Relaxed point defects in Sr2SiO4 (Pnma)

Each is one defect in a periodic cell, named by the atoms that it adds and removes. Nearby atoms may have rearranged, and its site needn't be the most stable one. Unless it was free, the lattice is the bulk crystal's, which may come from another functional.

One interstitial Cu atom (CuO32Si8Sr16, net moment 1 μB), relaxed in r2SCAN with the lattice free:
57
Lattice="7.1528 5.677 -0.1405 -7.1483 5.6698 -0.1187 -0.0094 16.7983 9.5195" pbc="T T T"
O -2.302 7.44 0.419
O -0.05 10.122 0.427
O 4.837 7.437 0.457
Sr -2.451 9.995 0.546
Sr -2.451 4.327 0.616
O -0.061 4.409 0.61
Si 1.545 9.875 0.565
Si 1.542 4.231 0.715
O 2.278 5.567 1.291
O 2.242 11.196 1.257
O -5.265 8.601 1.546
O 1.881 8.569 1.471
Sr -0.086 12.604 1.655
Sr -0.043 6.924 1.792
Sr -3.627 12.84 2.619
Sr 3.525 12.822 2.744
O -1.709 11.131 2.896
O 5.433 11.15 2.931
O -1.317 14.191 3.156
O -1.345 8.505 3.3
O -5.885 12.45 3.818
Si -2.059 15.532 3.759
Sr 1.102 15.495 3.812
Sr 1.099 9.7 3.871
Si -2.05 9.869 3.887
O -3.653 15.291 3.879
O 3.508 15.293 3.875
O 1.245 12.289 3.999
O -3.597 12.628 5.105
Sr -1.05 12.714 5.217
O -1.391 15.764 5.245
O 5.803 15.821 5.211
Sr -1.15 18.335 5.212
Si 1.914 18.252 5.209
O 3.576 12.714 5.304
Si 1.972 12.559 5.466
O 1.24 19.647 5.754
O 1.353 16.898 5.928
O 1.299 13.956 6.001
O -5.538 17.006 6.363
Sr 3.509 15.276 6.502
Sr -3.625 15.37 6.553
Cu 3.857 18.139 6.889
Sr 0.011 21.122 7.41
Sr 0.003 15.575 7.533
O 5.423 19.459 7.527
O -2.02 19.496 7.634
O -2.055 22.502 7.951
O -2.331 16.858 8.131
Si -1.488 23.945 8.534
Si -1.649 18.265 8.635
Sr 2.417 23.85 8.625
O -0.047 18.112 8.748
O -4.894 20.82 8.747
O 2.217 20.778 8.756
O 0.09 23.813 8.807
Sr 2.285 18.243 9.102

Na in place of one Sr atom (NaO64Si16Sr31, charge -1), relaxed in r2SCAN:
112
Lattice="-7.0754 0 9.8179 -7.0754 0 -9.8179 -7.0754 -11.206 0" pbc="T T T"
O -9.382 -3.876 -9.192
O -12.217 -8.218 -8.047
Sr -14.144 -9.884 -7.909
Sr -10.635 -4.103 -6.843
O -8.741 -5.791 -6.739
O -8.714 -0.183 -6.719
O -8.375 -2.803 -6.303
O -12.845 -10.027 -5.672
Sr -13.041 -7.147 -5.724
Si -9.053 -7.025 -5.725
Si -9.062 -1.43 -5.734
O -10.642 -7.262 -5.553
O -10.657 -1.641 -5.581
Sr -5.966 -1.482 -5.596
O -12.917 -4.564 -5.54
O -8.318 -6.742 -4.275
O -10.567 -4.349 -4.251
O -8.345 -1.176 -4.27
O -10.581 -9.963 -4.212
Si -12.197 -9.88 -4.153
Sr -15.253 -9.818 -4.119
Si -12.174 -4.303 -4.09
Sr -8.196 -4.19 -4.09
O -12.773 -8.462 -3.582
O -12.729 -2.858 -3.546
O -5.576 -2.856 -3.444
O -12.792 -11.142 -3.33
Sr -10.624 -7.05 -2.963
O -12.637 -5.452 -3.032
Sr -10.595 -1.375 -2.99
Sr -3.534 -1.227 -2.929
O -16.197 -8.558 -1.86
O -9.063 -8.533 -1.86
Sr -14.095 -7.117 -1.916
Sr -7.051 -7.038 -1.912
Sr -7.031 -1.379 -1.893
O -9.08 -2.94 -1.847
O -9.035 -11.158 -1.453
O -16.252 -11.154 -1.397
O -16.205 -5.546 -1.407
O -9.175 -5.547 -1.402
Sr -18.79 -9.772 -0.801
Si -15.682 -9.72 -0.835
Si -8.62 -9.708 -0.833
Sr -11.727 -4.259 -0.793
Sr -4.647 -4.174 -0.808
Si -15.707 -4.097 -0.826
Si -8.627 -4.116 -0.818
O -14.077 -9.647 -0.711
O -14.103 -3.975 -0.657
O -7.01 -9.561 -0.633
O -11.831 -7.189 -0.603
O -7.021 -4.059 -0.645
O -11.847 -1.709 -0.624
O -4.762 -1.651 -0.601
Na -11.797 -9.631 -0.407
O -16.415 -9.478 0.628
O -9.371 -9.536 0.625
O -14.182 -6.748 0.645
O -9.38 -3.888 0.634
O -14.164 -1.115 0.65
O -7.095 -6.75 0.676
Sr -2.44 -1.203 0.725
O -7.105 -1.141 0.654
Si -12.59 -6.961 0.839
Si -5.496 -6.963 0.805
Sr -16.568 -6.878 0.756
Sr -9.507 -6.928 0.752
Si -12.575 -1.373 0.821
Si -5.513 -1.371 0.84
Sr -9.499 -1.286 0.753
O -18.92 -11.204 1.342
O -4.809 -5.601 1.4
O -11.93 -5.588 1.451
O -4.832 -0.041 1.497
O -12.272 -8.198 1.846
O -5.233 -2.64 1.826
Sr -14.145 -9.885 1.897
Sr -14.175 -4.25 1.938
Sr -7.099 -4.302 1.936
O -12.28 -2.578 1.87
Sr -17.675 -9.714 2.958
Sr -10.63 -9.727 2.986
Sr -10.639 -4.098 2.99
O -8.774 -5.802 3.055
O -8.731 -0.203 3.077
O -15.424 -8.393 3.517
O -8.359 -8.398 3.497
O -8.367 -2.804 3.534
Si -9.06 -7.032 4.078
Sr -5.971 -1.494 4.108
Si -9.053 -1.424 4.105
Sr -13.039 -7.105 4.156
O -12.921 -10.111 4.301
O -10.646 -7.285 4.271
O -12.928 -4.47 4.297
O -10.642 -1.645 4.298
O -8.313 -6.74 5.519
O -8.305 -1.127 5.543
O -10.557 -10.001 5.571
O -10.561 -4.43 5.556
Si -12.16 -9.889 5.747
Sr -15.26 -9.796 5.733
Si -12.16 -4.283 5.746
Sr -8.191 -4.195 5.724
O -12.676 -8.446 6.326
O -12.64 -11.045 6.791
Sr -10.576 -6.94 6.826
O -12.659 -5.462 6.75
Sr -7.037 -1.472 7.897
O -9.139 -2.946 7.955
O -11.846 -7.205 9.161

Na in place of one Sr atom (NaO64Si16Sr31, charge +1), loosely relaxed in r2SCAN:
112
Lattice="-7.0754 0 9.8179 -7.0754 0 -9.8179 -7.0754 -11.206 0" pbc="T T T"
O -9.346 -3.825 -9.171
O -12.229 -8.239 -8.026
Sr -14.143 -9.867 -7.829
Sr -10.617 -4.083 -6.85
O -8.713 -5.748 -6.678
O -8.645 -0.127 -6.629
O -8.368 -2.756 -6.294
Sr -13.038 -7.077 -5.697
Si -9.057 -7.003 -5.701
Si -9.044 -1.393 -5.69
O -12.859 -10.041 -5.562
O -12.892 -4.446 -5.566
O -10.649 -1.535 -5.593
Sr -5.984 -1.404 -5.645
O -10.652 -7.205 -5.545
O -10.525 -4.164 -4.297
O -8.332 -6.769 -4.239
O -8.344 -1.178 -4.213
O -10.591 -9.873 -4.125
Sr -15.217 -9.791 -4.099
Si -12.21 -9.807 -4.052
Si -12.126 -4.208 -4.127
Sr -8.182 -4.206 -4.094
O -12.805 -8.364 -3.565
O -5.664 -2.842 -3.562
O -12.729 -2.815 -3.497
O -12.768 -11.025 -3.129
O -12.504 -5.415 -3.113
Sr -10.602 -1.302 -2.997
Sr -3.564 -1.283 -2.973
Sr -10.601 -7.063 -2.944
Sr -14.173 -6.72 -2.052
Sr -7.036 -7.001 -1.929
Sr -7.049 -1.463 -1.914
O -15.885 -8.474 -1.838
O -9.045 -8.494 -1.718
O -9.222 -2.852 -1.669
O -9.095 -5.499 -1.544
O -16.11 -11.081 -1.36
O -9.218 -11.138 -1.366
O -16.354 -5.506 -1.366
Sr -11.709 -4.087 -0.954
Na -11.585 -10.316 -0.754
Si -15.661 -9.646 -0.777
Sr -4.646 -4.154 -0.795
Si -15.747 -4.076 -0.836
O -14.128 -4.098 -0.785
Si -8.644 -4.116 -0.814
Sr -18.848 -9.873 -0.723
Si -8.656 -9.733 -0.743
O -13.068 -8.574 -0.667
O -7.037 -3.956 -0.684
O -11.881 -1.488 -0.681
O -7.038 -9.784 -0.591
O -4.792 -1.593 -0.616
O -13.953 -9.767 -0.421
O -11.724 -6.534 -0.272
O -16.393 -9.397 0.648
Si -12.792 -7.379 0.589
O -7.058 -6.745 0.625
O -9.341 -9.527 0.737
Sr -9.443 -6.932 0.716
O -9.38 -4.069 0.664
O -7.115 -1.107 0.683
Si -5.47 -6.998 0.791
Sr -16.584 -6.833 0.822
O -14.182 -6.622 0.769
Si -12.563 -1.446 0.821
Si -5.522 -1.362 0.849
O -14.174 -1.348 0.767
Sr -9.483 -1.348 0.758
Sr -2.444 -1.231 0.843
O -4.771 -5.627 1.365
O -11.91 -0.121 1.529
O -4.826 -0.052 1.537
O -12.109 -2.823 1.584
O -5.216 -2.657 1.785
O -12.25 -8.081 1.913
Sr -7.076 -4.314 1.919
Sr -14.24 -4.177 1.913
Sr -14.117 -9.951 2.104
Sr -17.705 -9.703 3.03
Sr -10.605 -9.699 3.017
O -8.779 -5.79 3.018
Sr -10.541 -4.041 3.035
O -8.744 -0.155 3.09
O -15.447 -8.378 3.536
O -8.379 -2.754 3.492
O -8.339 -8.35 3.583
Si -9.06 -6.969 4.1
Sr -5.948 -1.488 4.115
Si -9.07 -1.385 4.091
Sr -13.074 -7.1 4.206
O -12.84 -4.505 4.186
O -10.666 -1.607 4.239
O -12.876 -10.074 4.303
O -10.649 -7.216 4.291
O -8.327 -6.589 5.531
O -8.347 -1.126 5.548
O -10.543 -4.291 5.557
O -10.557 -9.899 5.696
Si -12.151 -4.259 5.679
Sr -8.184 -4.043 5.713
Si -12.173 -9.851 5.779
Sr -15.27 -9.759 5.799
O -12.74 -8.426 6.342
O -12.635 -5.445 6.685
O -12.683 -11.029 6.77
Sr -10.581 -6.978 6.853
Sr -7.097 -1.369 7.933
O -9.153 -2.903 7.968
O -11.824 -7.302 9.158

Na in place of one Sr atom (NaO64Si16Sr31, atomic moments summing to 0.9 μB), loosely relaxed in r2SCAN:
112
Lattice="-7.0754 0 9.8179 -7.0754 0 -9.8179 -7.0754 -11.206 0" pbc="T T T"
O -9.39 -3.869 -9.184
O -12.173 -8.224 -8.056
Sr -14.132 -9.856 -7.902
Sr -10.642 -4.089 -6.878
O -8.719 -5.77 -6.714
O -8.629 -0.137 -6.644
O -8.395 -2.779 -6.34
O -12.847 -9.97 -5.663
Sr -13.038 -7.141 -5.705
Si -9.061 -7.007 -5.709
O -10.669 -1.561 -5.665
Si -9.059 -1.415 -5.735
O -10.655 -7.219 -5.552
O -12.906 -4.525 -5.59
Sr -5.97 -1.462 -5.636
O -8.334 -6.755 -4.253
O -10.562 -4.25 -4.303
O -10.593 -9.935 -4.176
Sr -15.239 -9.829 -4.164
O -8.385 -1.23 -4.244
Si -12.212 -9.868 -4.135
Si -12.168 -4.271 -4.138
Sr -8.206 -4.196 -4.114
O -12.766 -2.858 -3.561
O -12.811 -8.477 -3.519
O -12.819 -11.162 -3.371
O -5.597 -2.868 -3.445
O -12.593 -5.456 -3.109
Sr -10.626 -7.08 -2.954
Sr -10.64 -1.407 -3.018
Sr -3.547 -1.244 -2.958
Sr -14.098 -6.955 -1.952
Sr -7.066 -1.436 -1.972
Sr -7.056 -7.043 -1.918
O -15.947 -8.615 -1.835
O -9.076 -8.532 -1.801
O -9.146 -2.946 -1.811
O -9.062 -11.167 -1.47
O -16.362 -11.201 -1.388
O -16.29 -5.57 -1.382
O -9.164 -5.562 -1.41
Sr -18.827 -9.84 -0.803
Si -15.707 -9.838 -0.803
Si -8.622 -9.739 -0.818
Sr -11.731 -4.256 -0.798
Sr -4.666 -4.182 -0.849
Si -15.743 -4.129 -0.827
Si -8.648 -4.128 -0.817
O -14.128 -4.116 -0.69
O -7.042 -4.006 -0.654
O -11.883 -1.677 -0.655
O -14.066 -10.049 -0.625
O -7.01 -9.627 -0.638
O -11.846 -7.178 -0.631
O -4.767 -1.629 -0.63
Na -11.698 -9.634 -0.358
O -9.353 -9.583 0.65
O -16.402 -9.517 0.639
O -14.198 -6.965 0.64
O -9.383 -3.929 0.648
O -7.1 -0.953 0.556
O -7.083 -6.788 0.672
O -14.185 -1.193 0.669
Sr -2.418 -1.197 0.742
Si -12.589 -7.001 0.825
Sr -9.494 -6.958 0.756
Si -5.478 -6.984 0.787
Sr -16.577 -6.903 0.808
Si -12.588 -1.393 0.808
Sr -9.549 -1.336 0.798
Si -5.497 -1.302 0.792
O -12.02 -5.596 1.441
O -4.809 -5.602 1.364
O -11.881 -0.023 1.368
O -4.809 -0.015 1.486
O -12.169 -8.219 1.818
O -12.231 -2.622 1.805
O -5.386 -2.582 1.787
Sr -7.108 -4.363 1.933
Sr -14.182 -4.226 1.931
Sr -14.131 -9.804 1.982
Sr -17.676 -9.736 2.985
Sr -10.6 -9.741 3.022
Sr -10.652 -4.135 2.98
O -8.753 -5.787 3.089
O -8.665 -0.182 3.084
O -15.453 -8.378 3.522
O -8.374 -8.378 3.5
O -8.397 -2.785 3.465
Si -9.063 -7.017 4.099
Sr -5.986 -1.464 4.101
Si -9.056 -1.414 4.078
Sr -13.03 -7.086 4.161
O -10.656 -1.576 4.228
O -12.89 -10.063 4.277
O -10.652 -7.246 4.282
O -12.924 -4.457 4.28
O -8.327 -6.737 5.546
O -10.56 -4.382 5.548
O -8.33 -1.173 5.535
O -10.561 -9.937 5.64
Si -12.175 -9.872 5.748
Si -12.162 -4.282 5.733
Sr -8.201 -4.163 5.676
Sr -15.272 -9.809 5.766
O -12.72 -8.453 6.346
O -12.683 -11.065 6.732
O -12.645 -5.484 6.717
Sr -10.577 -6.997 6.842
Sr -7.062 -1.48 7.883
O -9.146 -2.958 7.968
O -11.837 -7.248 9.144

One interstitial Cl atom (ClO64Si16Sr32, charge -1), loosely relaxed in r2SCAN:
113
Lattice="-7.0754 0 9.8179 -7.0754 0 -9.8179 -7.0754 -11.206 0" pbc="T T T"
Sr -14.219 -9.723 -7.996
O -12.25 -8.242 -7.809
O -8.916 -2.565 -6.877
Sr -10.657 -4.309 -6.84
O -15.49 -11.179 -6.434
O -8.414 -5.587 -6.443
Si -9.078 -6.954 -5.831
Si -9.108 -1.339 -5.828
Sr -13.034 -6.963 -5.745
Sr -6.003 -0.829 -5.717
O -10.658 -6.689 -5.602
O -10.678 -1.048 -5.571
O -12.992 -9.555 -5.374
O -15.315 -7.346 -4.436
O -8.337 -7.291 -4.41
O -8.322 -1.568 -4.386
O -10.55 -9.564 -4.308
O -10.593 -3.945 -4.311
Sr -8.197 -4.159 -4.179
Si -12.192 -4.137 -4.145
Sr -15.291 -9.845 -4.042
Si -12.122 -9.716 -3.982
O -12.605 -5.569 -3.495
O -12.594 -11.156 -3.352
O -12.717 -2.916 -3.211
Sr -3.561 -1.542 -3.07
Sr -10.615 -1.448 -3.066
Sr -10.506 -7.037 -3.041
O -12.538 -8.566 -2.928
O -5.544 -3.039 -2.926
O -15.925 -5.454 -2.132
Sr -14.015 -6.923 -1.982
Sr -6.82 -6.772 -1.995
O -9.177 -11.081 -1.884
O -9.028 -5.434 -1.901
Sr -7.036 -1.451 -1.869
O -16.202 -11.117 -1.826
O -16.01 -8.502 -1.588
O -9.071 -8.449 -1.544
O -9.245 -2.841 -1.43
Sr -18.838 -9.876 -1.009
Si -15.698 -4.299 -1.03
Si -15.671 -9.918 -0.859
Si -8.637 -9.886 -0.917
Si -8.642 -4.254 -0.851
Sr -11.698 -4.152 -0.901
Sr -11.738 -9.87 -0.773
O -14.088 -4.231 -0.802
O -11.916 -1.153 -0.758
O -7.045 -10.06 -0.711
O -11.776 -6.686 -0.65
O -14.091 -10.121 -0.608
O -7.05 -4.192 -0.64
Sr -4.642 -3.951 -0.456
O -4.768 -1.257 -0.521
O -16.455 -4.622 0.41
O -9.405 -10.046 0.54
O -14.147 -7.207 0.54
O -7.09 -7.133 0.539
O -16.512 -9.978 0.561
Sr -9.462 -7.115 0.623
O -9.393 -4.535 0.589
O -14.18 -1.635 0.638
Sr -16.551 -7.153 0.668
O -7.149 -1.562 0.722
Sr -9.548 -1.464 0.731
Si -12.578 -1.42 0.735
Sr -2.411 -1.411 0.728
Si -12.56 -6.973 0.77
Si -5.509 -7.111 0.884
Si -5.564 -1.34 0.924
O -11.799 -2.771 1.218
O -11.906 -8.342 1.374
O -5.085 -5.655 1.505
Sr -14.327 -4.147 1.635
O -4.953 -2.638 1.711
O -12.228 -0.146 1.702
O -12.323 -5.728 1.783
O -5.193 -0.022 1.778
Sr -14.189 -9.689 1.901
Sr -7.139 -4.137 1.905
O -15.872 -8.176 2.946
O -8.722 -8.192 2.899
Sr -10.632 -4.296 2.914
Sr -17.721 -9.836 2.97
Sr -10.637 -9.799 2.967
O -8.781 -2.601 3.057
O -8.426 -5.609 3.439
O -15.434 -11.187 3.459
Cl -13.096 -3.469 3.898
Si -9.048 -7.027 3.977
Sr -13.07 -6.946 3.978
Si -9.076 -1.334 4.038
Sr -5.967 -1.322 4.086
O -12.908 -9.526 4.21
O -10.644 -6.906 4.201
O -5.884 -4.035 4.218
O -10.66 -1.056 4.21
O -10.677 -4.164 5.49
O -8.35 -1.644 5.487
O -10.579 -9.67 5.596
Sr -8.257 -4.208 5.575
Sr -15.262 -9.771 5.727
Si -12.195 -9.722 5.676
O -13.208 -5.432 5.758
O -12.749 -11.135 6.292
Si -12.026 -4.471 6.365
O -12.679 -8.523 6.657
Sr -10.429 -7.181 6.787
O -11.672 -5.397 7.649
Sr -7.101 -1.399 7.84
O -9.222 -2.85 8.331
O -11.701 -7.494 9.387

One interstitial Cl atom (ClO64Si16Sr32, charge +1), loosely relaxed in r2SCAN:
113
Lattice="-7.0754 0 9.8179 -7.0754 0 -9.8179 -7.0754 -11.206 0" pbc="T T T"
O -9.363 -4.051 -9.129
O -12.087 -8.238 -7.961
Sr -14.167 -9.729 -7.903
Sr -10.612 -4.248 -6.817
O -8.538 -0.157 -6.764
O -8.499 -5.721 -6.671
O -8.512 -2.759 -6.295
Sr -13.034 -6.985 -5.678
Si -9.069 -6.909 -5.72
Sr -5.992 -1.42 -5.73
Si -9.047 -1.315 -5.745
O -10.665 -6.723 -5.566
O -12.896 -4.415 -5.565
O -10.656 -1.211 -5.61
O -12.923 -10.079 -5.55
O -10.595 -9.526 -4.307
O -8.322 -6.779 -4.253
O -8.333 -1.086 -4.273
O -10.598 -3.918 -4.214
Si -12.175 -9.794 -4.107
Sr -15.269 -9.667 -4.146
Si -12.191 -4.185 -4.098
Sr -8.203 -4.134 -4.148
O -12.876 -8.433 -3.509
O -12.897 -2.839 -3.479
O -5.855 -2.833 -3.515
O -12.476 -11.022 -3.081
O -12.542 -5.456 -3.147
Sr -10.631 -1.471 -3.059
Sr -10.618 -7.096 -3
Sr -3.573 -1.53 -2.884
Sr -7.081 -1.287 -2.05
Sr -7.093 -6.957 -1.923
Sr -14.165 -6.948 -1.925
O -16.055 -8.592 -1.797
O -9.014 -8.609 -1.818
O -9.025 -2.951 -1.717
O -9.327 -5.594 -1.46
O -16.427 -11.187 -1.44
O -16.414 -5.614 -1.408
O -9.395 -11.205 -1.322
Sr -11.762 -4.376 -0.863
Sr -18.837 -9.883 -0.841
Si -15.731 -9.836 -0.801
Sr -11.725 -9.825 -0.812
Si -8.669 -9.832 -0.802
Sr -4.64 -4.426 -0.833
Si -15.721 -4.264 -0.779
Si -8.625 -4.268 -0.824
O -7.07 -10.076 -0.689
O -11.89 -7.199 -0.688
O -14.127 -4.506 -0.653
O -7.034 -4.48 -0.698
O -4.704 -1.896 -0.686
O -11.958 -1.687 -0.725
O -14.138 -10.065 -0.625
O -7.008 -1.689 0.428
Sr -9.772 -1.63 0.351
O -16.464 -9.556 0.649
O -9.347 -9.517 0.663
O -14.175 -7.157 0.734
O -7.126 -7.188 0.679
O -9.32 -4.055 0.66
O -14.219 -1.645 0.698
Si -5.36 -1.535 0.745
Si -5.522 -7.079 0.835
Sr -16.594 -6.997 0.821
Si -12.56 -7.015 0.806
Sr -9.499 -6.983 0.837
Si -12.628 -1.477 0.783
Sr -2.392 -1.44 0.799
O -4.89 -0.061 1.218
O -12.097 -0.031 1.323
O -12.029 -5.593 1.39
O -4.996 -5.637 1.404
O -11.991 -8.21 1.754
O -12.012 -2.63 1.751
Sr -14.121 -9.445 1.928
Sr -14.134 -4.156 1.921
O -5.046 -2.626 1.884
Cl -7.695 -0.884 1.922
Sr -7.065 -4.195 1.968
Sr -17.73 -9.903 2.943
Sr -10.607 -9.861 2.949
Sr -10.599 -4.224 3.005
O -8.543 -5.754 3.099
O -8.543 -8.362 3.509
O -15.688 -8.341 3.461
O -8.479 -0.073 3.477
O -8.527 -2.786 3.723
Si -9.058 -6.926 4.101
O -12.894 -9.941 4.195
Sr -13.029 -6.929 4.202
O -12.869 -4.382 4.223
Sr -5.953 -1.387 4.242
O -10.662 -6.8 4.257
Si -9.106 -1.394 4.317
O -10.697 -1.229 4.271
O -10.587 -9.58 5.57
O -8.328 -6.738 5.569
O -10.602 -3.947 5.646
Si -12.187 -9.772 5.677
Sr -15.283 -9.665 5.693
Si -12.198 -4.175 5.716
Sr -8.199 -4.15 5.814
O -8.435 -1.143 5.775
O -12.858 -8.441 6.351
O -12.575 -11.082 6.568
O -12.572 -5.473 6.625
Sr -10.606 -7.108 6.835
Sr -7.115 -1.315 7.902
O -8.979 -2.992 8.094
O -11.865 -7.287 9.184

One interstitial Cl atom (ClO64Si16Sr32, atomic moments summing to 0.9 μB), loosely relaxed in r2SCAN:
113
Lattice="-7.0754 0 9.8179 -7.0754 0 -9.8179 -7.0754 -11.206 0" pbc="T T T"
O -9.34 -4.081 -9.111
Sr -14.167 -9.717 -7.902
O -12.083 -8.22 -7.94
Sr -10.618 -4.229 -6.813
O -8.549 -0.141 -6.778
O -8.481 -5.661 -6.608
O -8.513 -2.737 -6.298
Si -9.057 -1.295 -5.755
Sr -13.044 -6.936 -5.695
Si -9.081 -6.872 -5.706
Sr -5.991 -1.428 -5.733
O -10.677 -6.667 -5.569
O -10.663 -1.19 -5.601
O -12.94 -10.095 -5.535
O -10.626 -9.446 -4.3
O -8.335 -1.054 -4.29
Sr -15.283 -9.632 -4.174
O -8.345 -6.79 -4.232
Sr -8.201 -4.138 -4.152
O -10.594 -3.908 -4.224
Si -12.192 -9.776 -4.099
Si -12.186 -4.169 -4.088
O -12.931 -8.426 -3.523
O -5.863 -2.845 -3.495
O -12.867 -2.827 -3.441
O -12.539 -5.449 -3.151
O -12.435 -11.001 -3.056
Sr -10.629 -1.481 -3.053
Sr -10.643 -7.105 -2.999
Sr -3.552 -1.562 -2.865
Sr -7.1 -1.231 -2.111
Sr -7.109 -6.984 -1.92
Sr -14.177 -6.943 -1.924
O -16.065 -8.59 -1.828
O -9.039 -8.597 -1.794
O -8.992 -2.981 -1.757
O -16.431 -11.182 -1.455
O -9.42 -5.604 -1.459
O -16.428 -5.63 -1.39
O -9.356 -11.199 -1.345
Sr -11.757 -4.377 -0.851
Si -8.641 -4.305 -0.852
Sr -18.821 -9.882 -0.834
Si -15.738 -9.825 -0.821
Sr -11.725 -9.833 -0.804
Si -8.663 -9.826 -0.799
Sr -4.681 -4.443 -0.832
Si -15.71 -4.29 -0.766
O -7.06 -10.048 -0.69
O -11.919 -7.222 -0.677
O -7.078 -4.663 -0.746
O -11.905 -1.685 -0.707
O -14.147 -10.054 -0.648
O -14.119 -4.562 -0.633
O -4.457 -1.971 -0.642
O -6.831 -2.028 0.128
Sr -9.672 -1.63 0.371
O -16.48 -9.544 0.623
O -9.321 -4.057 0.637
O -9.349 -9.527 0.666
O -7.139 -7.261 0.686
O -14.183 -1.653 0.689
Si -5.326 -1.61 0.691
O -14.199 -7.165 0.752
Si -5.543 -7.083 0.844
Si -12.584 -7.032 0.817
Sr -9.505 -6.981 0.837
Si -12.591 -1.476 0.791
Sr -2.38 -1.453 0.783
Sr -16.607 -6.997 0.855
O -4.87 -0.105 1.139
O -12.092 -0.022 1.337
O -12.038 -5.612 1.402
O -5.05 -5.631 1.418
O -12.023 -8.228 1.768
O -11.996 -2.625 1.772
Sr -14.126 -4.148 1.925
Sr -7.074 -4.106 1.944
O -4.993 -2.629 1.903
Cl -7.567 -0.938 1.912
Sr -14.174 -9.487 1.954
Sr -10.631 -9.89 2.919
Sr -17.733 -9.897 2.97
Sr -10.588 -4.204 3.02
O -8.529 -5.732 3.078
O -15.713 -8.276 3.423
O -8.565 -8.338 3.488
O -15.703 -11.099 3.714
O -8.582 -2.732 3.695
Si -9.061 -6.896 4.083
O -12.894 -9.94 4.197
Sr -13.036 -6.93 4.182
O -10.665 -6.758 4.234
O -12.864 -4.365 4.222
Sr -5.978 -1.374 4.237
O -5.84 -4.372 4.27
Si -9.125 -1.327 4.338
O -10.737 -1.269 4.364
O -10.591 -9.542 5.541
O -8.333 -6.714 5.552
Si -12.184 -9.761 5.674
Sr -15.312 -9.661 5.694
Si -12.206 -4.182 5.723
O -10.606 -3.991 5.689
Sr -8.198 -4.072 5.798
O -8.417 -1.264 5.818
O -12.855 -8.428 6.343
O -12.55 -11.065 6.583
O -12.605 -5.491 6.605
Sr -10.608 -7.079 6.818
Sr -7.096 -1.306 7.912
O -8.915 -3.017 8.101
O -11.872 -7.284 9.199
